Relaxed structures: amorphous Al40Zn34In26 oxide

A learned potential made each cell by melting and quenching, and DFT then relaxed it at 0 K.

A cell of the glass, with its volume free (Al17In11O56Zn14), relaxed in r2SCAN+rVV10:
98
Lattice="10.734 0 0 0 10.734 0 0 0 10.734" pbc="T T T"
O 6.936 4.911 0.06
O 3.773 5.132 0.149
Al 8.331 5.997 0.174
O 2.109 9.904 0.438
Al 5.865 0.709 0.544
In 3.753 8.618 0.467
O 9.709 0.352 0.826
O 4.295 1.454 0.896
O 2.171 7.023 1.032
In 8.478 2.095 1.099
O 5.202 7.036 1.236
O 1.584 1.851 1.404
O 9.472 5.931 1.448
Zn 0.252 7.289 1.464
O 7.092 0.635 1.865
Zn 3.361 5.88 2.012
In 0.774 0.062 2.111
Zn 3.238 2.69 2.08
O 4.632 9.425 2.245
In 8.706 9.882 2.32
Al 5.792 8.14 2.495
O 8.912 3.399 2.569
O 7.49 8.364 2.618
O 10.67 8.863 2.669
Al 9.121 5.094 2.924
O 3.015 4.313 3.091
In 3.911 0.07 3.541
O 9.531 0.673 3.607
O 7.708 5.584 3.782
O 2.801 6.996 3.766
O 1.965 10.313 3.757
O 3.97 2.109 3.908
O 10.483 5.634 3.899
Zn 8.236 2.31 3.958
Zn 1.616 5.383 4.016
O 5.584 7.507 4.108
Zn 1.398 8.5 4.054
Zn 7.509 7.424 4.427
Al 3.41 3.609 4.843
Al 4.189 6.801 4.802
Zn 6.444 4.781 4.926
O 6.721 2.845 4.975
O 4.477 5.106 5.2
O 9.121 7.954 5.207
Al 10.19 6.594 5.344
O 4.891 10.477 5.331
Al 9.688 0.734 5.367
Zn 5.268 1.668 5.547
O 1.751 4.043 5.473
O 9.371 2.44 5.702
O 0.974 7.425 5.657
O 8.234 10.621 5.964
Zn 10.678 3.767 6.217
O 0.171 0 6.356
O 3.926 2.918 6.432
O 4.14 7.559 6.395
O 9.679 5.459 6.555
O 6.78 5.755 6.644
Al 4.5 9.338 6.613
Zn 7.701 2.885 6.708
In 9.571 9.103 6.873
Al 7.167 0.014 7.342
O 2.91 9.623 7.271
Zn 1.768 0.412 7.406
O 6.365 1.548 7.424
In 2.145 7.578 7.37
In 4.893 5.614 7.537
O 5.996 9.457 7.53
Zn 2.311 3.681 7.598
Al 8.29 5.725 7.622
O 8.378 7.586 7.969
Zn 4.68 2.284 8.146
O 0.43 3.322 8.052
O 2.819 5.588 8.146
O 7.977 3.985 8.227
O 0.21 8.246 8.254
O 2.881 1.749 8.528
O 8.39 10.351 8.607
O 5.295 3.977 8.872
O 0.868 0.033 9.18
O 5.424 6.835 9.228
In 6.658 8.53 9.271
Al 10.484 4.199 9.429
O 9.33 5.714 9.388
Al 9.572 7.595 9.361
In 9.785 0.886 9.464
Al 6.857 3.562 9.527
O 2.514 7.848 9.478
Al 1.139 9.064 9.791
Al 2.396 6.004 10.099
O 9.572 2.837 10.185
O 1 5.032 10.226
In 2.52 1.148 10.434
O 6.842 2.007 10.371
O 5.488 9.882 10.434
O 8.052 7.667 10.515
Al 5.351 5.796 10.645
O 10.529 8.34 10.638

A cell of the glass, with its volume free (Al17In11O56Zn14), relaxed in r2SCAN+rVV10:
98
Lattice="10.6829 0 0 0 10.6829 0 0 0 10.6829" pbc="T T T"
Al 8.296 4.963 0.096
O 5.092 6.264 0.208
O 7.12 9.815 0.358
In 0.977 5.816 0.54
O 4.489 0.404 0.637
Al 3.559 7.077 0.722
Al 5.674 1.741 0.853
In 6.433 7.904 1.002
O 8.09 6.638 1.063
O 4.663 3.117 1.239
O 4.397 8.455 1.357
O 2.032 9.755 1.436
O 1.204 2.383 1.474
O 7.388 4.218 1.497
Zn 5.547 4.775 1.558
O 10.509 7.724 1.557
O 10.013 10.445 1.595
Zn 2.943 2.914 1.807
O 2.62 6.126 1.823
Al 3.739 10.002 1.862
O 10.313 5.112 2.006
O 6.875 1.498 2.1
Al 0.507 9.245 2.156
In 7.973 10.394 2.209
Al 9.346 6.563 2.325
Al 7.761 2.951 2.651
O 6.848 8.735 2.826
O 9.361 2.416 2.888
In 0.426 3.537 3.193
O 5.243 5.728 3.181
Zn 10.211 0.748 3.417
O 2.57 3.81 3.535
Zn 3.263 5.684 3.55
O 3.903 10.624 3.478
O 0.844 9.52 3.84
O 8.827 6.652 3.99
O 7.064 3.507 4.197
O 8.798 10.234 4.169
O 0.884 1.715 4.437
Al 6.004 4.863 4.47
Zn 2.072 0.138 4.55
In 6.925 7.931 4.652
O 10.526 4.363 5.06
Al 4.701 10.56 5.088
Zn 3.033 3.326 5.325
Al 9.821 5.953 5.303
Zn 10.285 9.048 5.283
O 6.104 0.899 5.396
O 3.144 6.115 5.407
O 4.952 3.852 5.534
O 0.355 7.241 5.536
O 5.236 8.94 5.538
O 6.48 6.114 5.633
Al 6.626 2.568 5.729
In 8.071 0.019 6.107
O 3.266 0.322 6.054
O 8.369 2.088 6.129
In 10.506 2.412 6.102
Al 1.876 6.876 6.328
O 8.066 8.574 6.299
Zn 4.664 5.718 6.498
O 10.332 10.675 6.452
O 2.017 2.937 6.885
O 9.067 5.77 6.896
O 2.612 8.174 7.275
Zn 4.554 8.643 7.322
O 6.39 2.894 7.473
Zn 2.396 1.142 7.605
O 1.504 5.786 7.641
In 7.525 6.902 7.59
O 10.066 2.991 8.047
O 5.34 6.818 7.992
Zn 2.52 4.237 8.308
In 10.415 5.007 8.275
Zn 10.255 10.363 8.319
O 8.29 0.249 8.473
In 8.09 2.415 8.607
Al 5.172 2.712 8.701
O 5.572 9.782 8.692
O 3.923 1.516 8.759
O 4.415 4.314 8.807
Al 1.999 8.308 8.914
O 0.878 0.979 9.165
O 7.927 8.152 9.205
Al 5.479 5.625 9.292
O 0.327 8.836 9.313
Al 7.235 9.769 9.295
O 7.175 5.232 9.363
O 2.93 9.715 9.399
Al 4.34 0.01 9.561
O 6.274 2.036 9.917
O 1.344 4.237 9.869
O 9.808 5.9 10.038
O 2.389 7.09 10.109
O 8.958 3.293 10.35
Zn 9.544 7.852 10.261
In 0.205 2.571 10.353
Zn 1.413 10.456 10.497

A cell of the glass, with its volume free (Al17In11O57Zn15), relaxed in r2SCAN+rVV10:
100
Lattice="10.5725 0 0 0 10.5725 0 0 0 10.5725" pbc="T T T"
O 3.765 0.127 0.019
O 8.64 2.276 0.101
O 7.25 8.134 0.09
O 0.709 1.253 0.286
Zn 2.578 4.377 0.302
Zn 6.837 6.368 0.622
O 6.744 0.488 0.84
In 4.842 1.728 1.02
Al 3.62 7.434 1.02
O 10.158 9.144 0.977
O 2.894 2.598 1.054
O 8.092 4.904 1.244
Al 0.555 7.695 1.185
O 3.312 5.744 1.391
Zn 6.569 9.243 1.503
Al 7.79 1.713 1.594
O 2.164 8.298 1.55
Zn 10.482 0.253 1.799
O 6.513 2.845 2.015
O 4.736 8.398 2.031
Zn 9.857 4.706 2.063
O 10.561 6.514 2.33
O 6.019 5.99 2.352
Al 1.94 2.429 2.568
O 0.373 3.212 2.688
Al 6.911 4.463 2.732
O 8.937 1.112 2.758
O 4.414 0.835 2.89
O 1.544 0.679 3.031
In 3.291 9.658 2.992
Zn 4.015 5.06 3.057
O 7.122 9.135 3.298
O 2.94 3.362 3.733
O 8.42 4.312 3.673
In 5.944 7.546 3.85
Zn 9.663 2.701 4.137
O 5.601 4.164 4.095
In 0.212 7.381 4.143
In 4.813 2.255 4.362
O 1.947 8.698 4.402
In 8.005 0.03 4.461
O 9.726 9.154 4.561
O 4.224 6.225 4.665
In 0.696 10.501 4.842
O 4.434 8.754 4.916
O 6.837 1.779 4.971
Zn 1.606 4.214 5.03
O 1.696 6.198 5.104
O 6.997 6.183 5.143
Al 8.626 5.221 5.172
Al 3.075 7.465 5.29
O 10.241 4.108 5.435
O 9.663 1.164 5.473
Al 5.452 5.277 5.632
O 9.563 6.639 5.706
O 4.31 1.154 6.054
O 7.304 9.61 6.198
Al 6.919 2.807 6.397
Zn 8.858 8.377 6.359
In 5.298 9.907 6.444
O 2.263 3.096 6.519
O 7.924 4.295 6.544
O 1.676 0.209 6.59
O 5.412 3.715 6.697
Zn 0.769 6.648 6.87
Al 2.857 1.467 6.982
O 2.667 7.636 7.062
O 5.286 6.306 7.151
Zn 9.727 3.86 7.312
Zn 9.459 1.054 7.407
O 0.248 8.556 7.382
Al 1.98 9.278 7.559
O 7.699 1.909 7.66
O 3.704 9.878 7.827
In 7.207 5.876 7.92
O 0.765 5.073 8.015
O 8.197 7.652 8.095
Al 1.882 3.612 8.153
O 10.555 2.46 8.414
Zn 3.808 6.539 8.371
O 2.62 1.972 8.717
Zn 4.951 3.904 8.65
O 5.996 9.791 8.852
O 8.688 10.202 8.929
O 3.155 4.65 8.967
O 8.862 4.893 8.991
Al 7.462 8.842 9.096
O 1.622 9.86 9.234
In 7.069 1.051 9.369
In 10.322 8.989 9.427
Al 4.316 9.486 9.426
Al 10.435 5.439 9.519
O 6.15 5.265 9.627
O 5.708 2.552 9.822
O 4.013 7.805 9.894
Al 2.205 0.804 10.008
O 0.309 7.002 10.131
Al 10.33 2.544 10.181
Zn 7.501 3.939 10.228
O 0.492 4.143 10.562

A cell of the glass, with its volume free (Al17In11O56Zn14), relaxed in r2SCAN+rVV10:
98
Lattice="10.5291 0 0 0 10.5291 0 0 0 10.5291" pbc="T T T"
Zn 4.159 2.54 0.135
O 6.896 9.564 0.05
Zn 6.593 5.527 0.201
O 0.369 3.015 0.256
Zn 6.954 2.563 0.392
O 5.324 7.027 0.437
O 0.029 6.06 0.541
Al 9.026 7.017 0.489
O 9.313 8.733 0.745
O 2.273 8.076 0.776
O 5.521 3.91 0.924
O 2.876 5.366 0.887
Zn 3.041 10.111 0.883
O 1.146 0.052 1.129
O 8.167 1.352 1.211
In 9.525 4.309 1.156
Al 8.096 10.073 1.318
Zn 1.392 2.009 1.575
O 3.321 1.747 1.817
O 8.168 6.148 1.772
In 5.507 8.397 1.956
In 1.62 6.582 2.147
Zn 4.341 4.778 2.205
O 4.014 9.689 2.51
O 6.906 9.685 2.597
O 8.611 3.474 2.733
Al 8.927 1.676 2.87
Zn 0.539 10.121 2.888
O 9.156 10.374 2.856
O 0.193 1.818 3.15
Al 3.679 0.739 3.237
O 0.7 5.041 3.248
O 5.941 6.846 3.28
Al 7.67 6.596 3.414
O 3.17 5.875 3.48
O 0.905 8.318 3.867
Zn 7.024 3.504 3.978
O 8.554 8.003 3.954
O 5.255 4.117 4.082
Zn 9.64 4.496 4.133
Al 7.908 9.759 4.084
O 2.254 0.097 4.207
O 4.737 1.481 4.42
O 7.861 1.733 4.361
O 2.496 3.119 4.369
Al 2.071 4.885 4.549
O 7.954 5.353 4.639
In 4.815 6.156 4.925
Al 2.265 8.968 4.93
Al 9.953 8.39 4.972
In 1.048 1.786 5.057
Al 4.139 3.147 5.128
O 6.566 9.729 5.26
O 9.286 10.044 5.423
O 3.507 7.831 5.504
O 10.101 3.296 5.623
Al 5.507 0.542 5.708
O 1.011 5.655 5.845
O 3.453 4.786 5.892
Zn 8.53 1.994 6.184
O 5.987 7.025 6.408
O 1.265 9.004 6.419
Zn 7.863 6.442 6.492
O 9.56 7.588 6.457
O 4.279 10.105 6.521
O 4.417 2.519 6.794
Al 10.45 4.619 6.788
O 6.696 1.245 6.872
Al 4.933 8.418 6.925
Zn 7.723 9.934 6.879
O 1.693 1.542 6.976
In 2.117 6.911 7.171
O 8.971 5.174 7.481
Zn 3.016 3.693 7.647
Al 10.326 8.77 7.617
Al 5.821 2.462 7.848
In 2.651 10.359 7.823
O 6.572 3.986 7.866
O 9.003 2.389 8.068
O 0.862 3.986 8.088
O 3.587 8.129 8.137
O 6.169 9.034 8.119
Al 8.186 3.953 8.446
O 8.794 9.304 8.362
O 2.929 5.568 8.597
In 0.456 1.963 8.714
O 0.695 7.671 8.704
O 0.651 10.354 8.695
Al 7.46 8.548 9.234
O 2.725 2.78 9.433
O 5.721 1.836 9.516
Zn 5.515 10.41 9.452
O 7.858 6.918 9.718
O 3.63 10.428 9.669
In 1.636 4.57 9.97
In 3.568 7.015 9.955
O 8.05 4.125 10.209
In 0.638 9.043 10.325
